Relaxed structures: amorphous Mo47N33Ti20

A learned potential made each cell by melting and quenching, and DFT then relaxed it at 0 K.

A cell of the glass, with its volume free (Mo46N32Ti20), relaxed in r2SCAN:
98
Lattice="10.7238 0 0 0 10.7238 0 0 0 10.7238" pbc="T T T"
Mo 2.144 4.317 0.227
N 4.796 7.429 0.171
Ti 7.576 4.798 0.253
N 8.766 3.179 0.644
Mo 5.828 1.277 0.691
N 0.736 2.823 0.677
N 6.18 3.312 0.69
Mo 2.44 10.095 0.68
Ti 9.369 1.348 1.157
Ti 0.336 6.594 1.186
Mo 3.133 6.879 1.185
Mo 8.204 8.272 1.347
Ti 5.117 9.232 1.329
N 0.417 10.62 1.385
Mo 4.632 4.315 1.49
Mo 5.895 6.479 1.752
N 1.597 8.008 1.839
Mo 10.309 3.92 2.097
Ti 1.419 1.83 2.272
N 7.35 5.101 2.318
Mo 7.292 3.069 2.35
N 3.614 9.915 2.471
Mo 7.37 10.664 2.639
N 5.95 1.459 2.762
Mo 8.844 6.345 2.811
Mo 9.655 9.772 2.768
Ti 2.043 4.558 3.062
N 0.198 5.673 3.068
Mo 1.585 9.755 3.127
Ti 4.067 1.044 3.326
N 2.848 2.693 3.433
Mo 6.717 8.205 3.713
Mo 9.691 1.823 3.782
Mo 1.665 7.202 3.812
Mo 4.234 6.264 3.859
N 0.849 0.873 4.028
Ti 4.062 8.953 4.11
Mo 4.554 3.753 4.344
Ti 6.889 5.141 4.344
Mo 6.85 1.874 4.604
N 8.3 3.295 4.741
Ti 9.872 4.816 4.71
Ti 9.956 8.079 4.926
N 4.412 0.034 5.022
N 2.237 9.072 5.058
N 5.763 6.852 5.187
Mo 1.637 2.438 5.294
Mo 8.685 10.439 5.274
N 0.722 6.76 5.627
Mo 6.232 10.072 5.671
Ti 0.793 10.415 5.702
Mo 7.784 7.223 5.837
N 3.36 3.469 6.02
Mo 4.463 1.688 6.206
N 0.199 3.904 6.24
Ti 1.854 5.082 6.213
Mo 9.484 2.368 6.322
N 8.043 5.323 6.359
Mo 4.685 5.685 6.488
Mo 6.917 3.52 6.571
Mo 2.636 7.498 6.58
N 9.972 9.418 6.641
Mo 3.494 9.826 6.653
N 0.595 1.403 6.825
Mo 5.549 8.044 7.301
Mo 7.192 1.063 7.394
Mo 10.677 7.475 7.411
Ti 9.648 4.969 7.51
Ti 8.189 8.926 7.788
N 5.485 4.437 7.877
N 3.102 5.731 7.854
Mo 9.953 0.342 8.003
Mo 2.233 0.9 8.002
Mo 0.79 3.117 8.129
Mo 3.322 3.578 8.117
Ti 7.05 5.715 8.221
Mo 4.994 0.443 8.675
Mo 1.575 9.172 8.813
N 6.158 9.324 8.868
Mo 8.56 2.621 9.135
Mo 1.514 6.104 9.098
N 8.637 4.854 9.205
Ti 5.795 3.153 9.344
Mo 3.978 8.833 9.428
N 6.787 1.443 9.497
Ti 4.441 5.872 9.505
Mo 9.306 6.783 9.629
N 0.395 7.735 9.658
N 8.491 8.591 9.948
N 9.45 0.648 9.962
Mo 6.621 7.656 9.973
Ti 7.599 10.412 10.077
Mo 0.795 1.044 10.214
N 3.959 3.905 10.154
Mo 10.355 4.201 10.234
Mo 3.444 1.857 10.28
Ti 10.287 9.416 10.603
N 4.355 10.635 10.701

A cell of the glass, with its volume free (Mo48N34Ti20), relaxed in r2SCAN:
102
Lattice="10.8664 0 0 0 10.8664 0 0 0 10.8664" pbc="T T T"
Mo 9.412 1.117 0.151
N 7.494 4.709 0.23
Ti 3.701 1.212 0.541
Ti 5.992 6.092 0.456
Mo 9.385 3.895 0.605
Ti 0.838 5.598 0.579
N 1.677 7.383 0.558
N 10.492 9.003 0.913
Mo 6.946 8.408 0.953
Ti 0.907 10.861 1.146
N 9.876 5.936 1.264
Ti 3.345 6.512 1.537
N 1.925 1.793 1.565
Mo 6.154 0.04 1.703
Mo 5.333 2.596 2.042
Mo 8.928 9.959 1.998
N 10.193 0.721 2.131
Mo 2.64 3.668 2.134
Mo 3.801 9.425 2.138
Mo 8.157 1.686 2.346
Mo 7.15 4.356 2.327
N 5.436 5.787 2.314
Ti 0.973 8.305 2.305
N 1.656 5.47 2.385
Mo 8.976 7.359 2.391
N 9.145 3.508 2.633
N 5.74 8.948 2.575
N 1.775 10.056 2.847
Mo 0.286 2.42 2.857
Ti 10.558 5.13 3.015
N 3.065 7.761 3.165
Mo 2.773 0.985 3.355
Mo 6.468 7.173 3.417
N 10.043 8.823 3.512
N 7.567 10.75 3.466
N 3.942 2.749 3.57
Mo 4.662 4.731 3.812
Ti 2.245 6.211 4.059
Ti 0.092 10.722 4.102
Ti 5.641 10.076 4.271
N 0.577 3.859 4.379
N 10.04 1.582 4.573
Ti 8.999 3.342 4.624
Ti 2.627 9.179 4.643
Ti 8.357 9.014 4.7
Mo 8.698 6.139 4.806
N 3.88 0.133 5.04
Ti 5.272 2.021 5.012
Mo 2.37 3.242 4.976
N 7.172 2.606 5.082
Mo 0.087 7.642 5.124
N 6.356 8.464 5.229
Mo 8.219 0.771 5.306
Mo 6.731 4.598 5.423
N 3.367 5.18 5.436
Ti 4.754 6.961 5.625
N 0.957 9.717 5.662
Mo 0.162 5.064 5.887
Mo 2.018 0.708 6.241
N 9.174 8.036 6.345
N 3.3 8.177 6.258
Mo 10.534 1.935 6.517
Mo 7.229 7.181 6.631
Mo 4.421 4.103 6.828
N 5.767 5.725 6.795
Mo 10.132 9.876 6.764
Mo 2.265 6.385 6.914
Mo 4.521 0.35 7.045
N 5.285 2.229 7.028
Mo 6.672 9.894 6.963
Mo 7.283 2.54 7.203
Mo 8.945 4.798 7.302
Mo 1.724 8.906 7.411
N 0.005 3.634 7.501
Mo 1.968 2.796 8.001
Mo 10.412 7.326 7.969
Mo 4.4 8.69 7.962
Ti 8.538 0.654 8.333
N 2.438 4.949 8.437
N 8.25 6.387 8.432
Mo 5.003 6.388 8.595
Mo 0.258 0.423 8.836
N 7.601 9.824 8.776
N 4.987 4.289 8.871
Mo 0.49 5.011 8.941
Mo 4.857 2.286 8.996
Mo 9.61 2.916 9.062
Mo 6.969 4.56 9.086
Mo 2.776 0.099 9.215
Mo 6.968 7.957 9.189
N 2.758 8.927 9.287
Ti 2.469 6.842 9.545
N 2.947 2.251 9.774
Mo 6.014 10.685 9.825
Mo 0.721 8.768 10.072
Mo 9.11 9.522 10.242
Mo 3.304 4.327 10.285
Ti 8.874 6.329 10.408
N 4.164 6.427 10.563
Ti 7.04 2.538 10.702
Ti 1.174 2.553 10.723
Mo 4.358 8.892 10.662

A cell of the glass, with its volume free (Mo46N32Ti20), relaxed in r2SCAN:
98
Lattice="10.7507 0 0 0 10.7507 0 0 0 10.7507" pbc="T T T"
Mo 8.498 0.922 0.096
Ti 1.152 10.062 0.096
N 9.294 2.797 0.181
Mo 6.006 8.097 0.352
N 2.889 0.201 0.649
Mo 4.622 5.4 0.684
N 1.853 8.336 0.736
Ti 10.032 4.505 0.805
N 9.975 10.372 0.789
N 0.854 5.668 0.958
Ti 7.42 5.805 1.13
Mo 6.199 0.107 1.261
Mo 4.128 1.957 1.263
N 4.315 7.42 1.308
Mo 10.571 1.712 1.473
Ti 6.398 3.137 1.46
Mo 1.932 3.853 1.592
Ti 8.431 9.006 1.564
Mo 2.469 6.608 1.732
Ti 3.522 9.263 1.815
N 7.014 7.481 2.115
N 8.962 5.324 2.273
N 5.722 5.067 2.358
Mo 2.325 0.734 2.641
N 4.516 0.224 2.674
N 0.214 3.53 2.761
Ti 10.624 6.428 2.768
N 7.144 10.06 2.835
Mo 10.695 10.081 2.865
Ti 8.249 1.037 3.078
N 3.165 2.567 3.052
Ti 5.322 7.018 3.119
N 9.69 8.185 3.092
Ti 3.95 4.367 3.233
N 1.981 9.545 3.266
N 7.154 2.716 3.43
Ti 5.187 1.927 3.644
Ti 9.119 3.786 3.689
Mo 8.153 6.754 3.801
Mo 0.342 1.813 4.029
Mo 2.375 7.639 4.036
Mo 6.415 4.481 4.162
Ti 1.327 4.462 4.385
Mo 8.064 9.214 4.375
Mo 5.548 10.113 4.369
N 0.791 6.395 4.64
N 9.221 1.904 4.835
Ti 10.602 8.157 4.987
N 7.996 5.25 5.19
Mo 1.612 10.227 5.166
Mo 2.691 2.001 5.335
N 4.962 1.213 5.432
N 3.075 3.975 5.401
Mo 7.238 1.78 5.53
Mo 4.057 5.713 5.585
Mo 9.651 0.066 5.659
Mo 9.976 5.492 5.659
Mo 4.108 8.308 5.957
Mo 6.567 6.858 6.112
N 1.769 8.466 6.142
Mo 10.104 2.94 6.476
Ti 4.936 3.198 6.617
N 2.211 0.545 6.818
Mo 7.065 9.845 6.774
Mo 4.269 0.002 6.907
Ti 1.466 6.717 6.905
Ti 7.534 4.321 6.995
N 5.561 5.17 7.007
Mo 8.977 7.992 7.059
Mo 1.823 4.046 7.162
N 6.679 2.43 7.429
N 9.244 10.139 7.533
N 7.944 6.258 7.795
Mo 0.416 0.424 7.938
Mo 8.339 1.255 8.037
Mo 2.267 9.279 7.995
N 9.067 3.484 8.138
Mo 3.836 6.013 8.147
Mo 2.789 1.928 8.207
Mo 9.935 5.411 8.239
Mo 5.309 8.454 8.294
N 5.661 10.642 8.312
N 2.104 7.163 8.771
N 10.024 7.508 8.799
Mo 6.171 5.681 9.021
Mo 10.659 2.651 9.228
Mo 5.803 1.749 9.271
Mo 9.713 9.489 9.436
Mo 8.098 7.273 9.645
Mo 7.038 9.911 9.642
Mo 4.038 3.613 9.692
Mo 1.836 4.99 9.734
Ti 7.942 3.616 9.775
Ti 4.146 10.488 9.921
Ti 0.603 7.273 10.235
Mo 3.481 7.786 10.151
N 6.245 4.335 10.544
Mo 2.007 1.98 10.583

A cell of the glass, with its volume free (Mo48N34Ti20), relaxed in r2SCAN:
102
Lattice="10.9578 0 0 0 10.9578 0 0 0 10.9578" pbc="T T T"
N 0.279 8.828 0.135
N 8.647 10.077 0.095
Mo 3.818 10.153 0.117
Ti 5.837 1.304 0.203
Mo 0.42 1.81 0.522
Mo 2.53 4.596 0.459
Mo 9.498 3.53 0.589
Mo 2.026 7.317 0.645
Mo 3.057 1.782 0.763
Mo 8.381 5.797 0.867
N 5.121 8.994 1.1
Mo 8.464 0.842 1.173
Ti 1.487 10.198 1.338
N 6.38 5.346 1.558
Ti 6.935 3.469 1.66
Mo 6.295 7.348 1.723
N 3.673 3.464 1.773
Mo 0.18 5.112 1.842
Mo 10.759 7.63 1.81
N 6.697 1.479 2.078
N 1.59 1.244 2.218
Ti 4.284 5.4 2.348
N 1.746 8.339 2.332
Mo 6.006 10.572 2.279
Ti 3.721 8.649 2.56
N 7.302 8.842 2.741
Mo 4.934 2.323 2.889
Ti 2.056 3.278 3.025
Mo 9.681 2.755 3.062
Mo 8.569 7.132 3.083
N 9.341 0.771 3.214
Mo 3.225 0.358 3.338
N 4.913 7.145 3.348
Ti 8.764 9.872 3.517
N 0.216 4.069 3.568
N 10.147 8.429 3.666
Ti 0.402 0.727 3.856
N 2.937 5.059 3.873
N 4.727 9.96 3.878
Mo 1.305 9.149 4.121
Mo 9.167 4.959 4.192
Mo 6.384 5.868 4.337
Ti 6.153 8.592 4.329
Ti 3.432 6.863 4.755
Mo 5.783 0.409 4.937
N 5.449 2.409 4.857
Mo 4.305 4.12 5.005
Ti 1.235 5.086 5.049
N 1.472 7.111 4.999
N 2 10.916 5.049
N 7.486 10.146 5.064
Mo 7.124 3.443 5.233
Mo 8.974 0.81 5.39
Ti 10.507 7.451 5.421
N 10.837 1.679 5.737
N 6.656 7.344 5.799
Ti 3.68 10.008 5.83
N 10.138 5.434 5.894
Ti 1.849 1.927 6.028
Mo 9.833 3.313 6.325
N 3.926 8.063 6.369
Ti 8.184 6.222 6.544
N 9.127 8.066 6.718
Mo 4.61 2.137 6.824
Ti 7.582 9.176 6.81
Mo 1.149 9.886 6.751
N 6.053 0.721 6.916
Mo 5.203 6.541 7.01
Mo 2.02 7.348 7.02
Mo 3.165 4.538 7.214
N 8.647 0.083 7.287
Mo 7.548 1.93 7.368
Mo 6.285 4.435 7.638
Mo 0.295 5.302 7.65
Ti 10.479 0.75 7.653
N 2.828 2.548 7.836
N 2.857 10.101 7.887
Ti 10.223 7.935 8.337
Mo 4.469 8.756 8.331
N 0.048 9.787 8.426
N 6.616 9.454 8.623
Mo 5.361 0.229 8.705
Ti 2.4 0.781 8.901
N 0.981 6.966 8.89
Mo 10.03 3.035 9.003
Mo 8.517 5.295 9.123
Ti 8.085 0.072 9.215
Mo 2.814 6.03 9.221
Mo 6.843 7.207 9.213
N 0.456 1.469 9.374
Mo 4.415 3.056 9.357
Mo 1.579 3.358 9.403
Mo 1.813 8.941 9.371
Mo 7.504 2.955 9.755
N 4.073 1.046 10.096
Mo 0.023 5.643 10.218
Mo 10.556 10.602 10.246
Mo 5.731 5.261 10.52
Mo 4.401 7.496 10.695
Mo 6.584 9.458 10.708
Mo 9.046 8.087 10.772
N 5.848 3.255 10.885

A cell of the glass, with its volume free (Mo46N32Ti20), relaxed in r2SCAN:
98
Lattice="10.7455 0 0 0 10.7455 0 0 0 10.7455" pbc="T T T"
Mo 9.827 0.419 0.05
Ti 6.615 10.519 0.115
Mo 1.858 1.6 0.479
N 6.917 1.768 0.492
N 1.303 3.81 0.489
Mo 10.633 8.093 0.478
Mo 6.336 7.437 0.873
Mo 7.9 3.451 1.033
Mo 8.543 6.332 0.983
Ti 4.183 8.777 0.986
N 4.985 10.662 1.284
Ti 3.095 3.939 1.387
N 9.63 4.622 1.457
Mo 8.467 9.094 1.552
Mo 10.484 2.732 1.69
Mo 5.941 4.906 1.773
Ti 0.824 5.588 1.814
Mo 5.509 1.828 2.044
Ti 3.198 0.055 2.23
Mo 8.225 1.06 2.183
N 3.321 2.104 2.302
Mo 3.788 6.487 2.258
Mo 0.219 10.463 2.323
Mo 1.757 8.273 2.363
N 5.261 8.019 2.639
Ti 6.23 9.852 2.846
N 2.5 5.065 3.088
Mo 9.934 7.609 3.26
Mo 9.076 4.767 3.364
N 7.913 8.577 3.498
N 5.207 5.517 3.626
Ti 1.821 1.67 3.703
Mo 3.971 3.55 3.782
N 10.691 5.853 3.914
N 5.592 2.469 4.046
Mo 3.965 8.865 4.015
Mo 9.742 2.098 4.116
Mo 6.575 7.239 4.099
N 0.253 0.458 4.342
Mo 9.102 10.095 4.278
N 2.953 10.718 4.251
Ti 1.124 4.288 4.395
Mo 7.249 1.566 4.554
N 8.262 3.516 4.734
Ti 6.42 4.433 4.822
Ti 4.484 0.953 4.902
N 2.386 7.8 4.921
Ti 3.541 5.927 4.956
N 10.279 8.498 5.048
Ti 1.431 9.66 5.076
Mo 6.626 9.977 5.613
Ti 0.771 6.884 5.698
N 6.928 6.099 5.886
N 4.768 4.145 5.952
N 2.033 5.16 6.092
Mo 0.565 1.467 6.206
Mo 2.96 3.137 6.264
Mo 4.052 8.031 6.447
Mo 8.889 0.727 6.707
Ti 8.874 3.482 6.67
Mo 9.249 8.608 6.723
N 3.941 1.467 6.832
Mo 6.666 7.868 6.881
N 1.488 10.493 6.928
N 10.057 5.375 6.954
Mo 0.771 4.074 7.43
Mo 5.516 5.494 7.407
N 0.541 8.061 7.446
Mo 4.87 10.551 7.457
Ti 5.546 2.721 7.58
Mo 8.266 6.018 7.588
Ti 2.978 5.9 7.818
N 7.303 3.938 7.867
Mo 2.389 8.883 8.079
Mo 2.236 1.129 8.272
Ti 10.664 9.977 8.29
Mo 7.376 10.22 8.355
N 4.32 4.203 8.657
Ti 10.74 6.663 8.654
N 9.096 0.58 8.792
Mo 10.582 2.062 8.779
N 5.904 0.999 8.911
Mo 5.108 8.004 9.164
Ti 7.824 2.255 9.261
Mo 2.386 3.751 9.453
N 8.939 5.953 9.634
Mo 8.141 8.015 9.552
Mo 7.058 5.059 9.726
N 3.382 1.988 9.825
N 3.32 8.83 9.894
Mo 4.154 0.094 10.035
Mo 4.564 5.578 10.237
Mo 5.27 2.845 10.292
Ti 10.292 4.437 10.255
N 9.508 2.518 10.519
Mo 2.452 7.008 10.476
N 0.578 6.277 10.6
Mo 1.571 9.843 10.643

A cell of the glass, with its volume free (Mo48N34Ti20), relaxed in r2SCAN:
102
Lattice="10.9125 0 0 0 10.9125 0 0 0 10.9125" pbc="T T T"
N 0.625 6.877 0.053
N 3.525 4.495 0.17
N 8.217 3.039 0.293
Ti 7.975 5.096 0.441
Ti 2.521 6.24 0.42
N 7.118 10.046 0.389
Mo 4.21 2.568 0.548
Ti 10.215 3.309 0.516
Mo 7.022 8.038 0.538
Ti 8.175 0.966 0.617
Ti 5.245 5.515 0.888
N 10.216 1.269 1.013
N 10.347 9.265 0.959
Mo 1.316 1.781 1.111
N 8.737 6.87 1.171
N 1.029 4.076 1.345
Ti 10.584 5.882 1.586
Mo 1.146 8.444 1.588
Ti 2.872 10.695 1.59
Mo 6.588 2.954 1.942
Mo 4.359 8.143 1.939
N 4.781 10.209 1.861
N 6.779 4.939 2.127
N 3.111 1.849 2.2
Ti 2.861 4.088 2.223
N 7.078 0.997 2.305
N 3.784 5.988 2.264
Mo 9.314 8.47 2.444
Mo 6.686 9.874 2.601
Ti 10.526 0.305 2.809
Mo 4.991 1.14 2.905
Ti 7.902 6.305 3.003
N 9.663 5.036 3.121
Ti 0.161 3.536 3.168
N 8.901 10.125 3.465
N 9.675 2.093 3.564
Mo 5.301 5.484 3.611
Mo 2.601 6.681 3.847
Mo 1.753 9.261 3.791
Ti 2.213 1.672 4.025
N 1.936 3.792 3.998
N 3.562 8.481 3.969
Mo 7.973 1.083 4.129
Mo 5.441 7.916 4.422
N 0.786 0.059 4.462
Mo 8.851 3.842 4.503
Mo 10.05 6.633 4.5
N 4.154 2.087 4.567
Mo 7.887 8.62 4.781
Ti 5.969 2.712 5.012
Mo 3.586 4.084 5.11
Mo 10.281 9.535 5.311
Mo 10.564 1.628 5.384
N 5.606 4.706 5.546
Mo 5.504 10.611 5.501
Mo 0.856 4.083 5.727
Mo 7.288 6.099 5.801
N 6.951 1.175 5.943
Mo 0.997 7.103 6.066
N 3.588 10.561 6.072
N 1.57 2.008 6.151
Mo 3.329 8.494 6.152
N 8.215 4.356 6.336
Mo 8.219 10.565 6.443
Ti 1.578 10.818 6.392
Mo 3.646 1.673 6.548
Ti 8.4 2.436 6.727
Mo 4.793 6.267 6.724
Mo 9.702 5.466 7.034
Mo 6.294 8.565 7.12
Mo 9.218 7.986 7.323
Mo 5.68 3.697 7.382
N 0.95 5.489 7.359
Mo 2.728 4.203 7.553
Mo 10.092 0.149 8.022
Ti 6.304 0.906 7.998
Mo 0.747 2.33 8.03
Mo 0.967 8.998 8.119
Mo 4.043 10.215 8.11
N 7.233 2.714 8.324
Mo 2.533 6.636 8.392
N 3.043 8.512 8.377
Mo 7.187 6.585 8.832
N 5.897 9.916 8.849
N 9.205 6.269 8.94
Mo 3.993 2.097 8.971
N 9.925 9.135 8.968
Ti 8.994 2.451 9.276
Mo 4.524 5.075 9.312
Mo 0.245 5.645 9.379
Ti 7.848 9.719 9.366
N 10.743 3.55 9.506
Mo 1.962 0.624 9.569
Mo 4.978 7.815 9.618
N 9.019 0.54 9.713
N 6.485 5.05 10.088
Mo 6.395 3.01 10.151
Mo 1.863 3.578 10.205
Ti 2.726 8.935 10.38
Ti 9.73 7.738 10.459
Mo 5.171 10.627 10.715
Mo 10.74 10.684 10.661
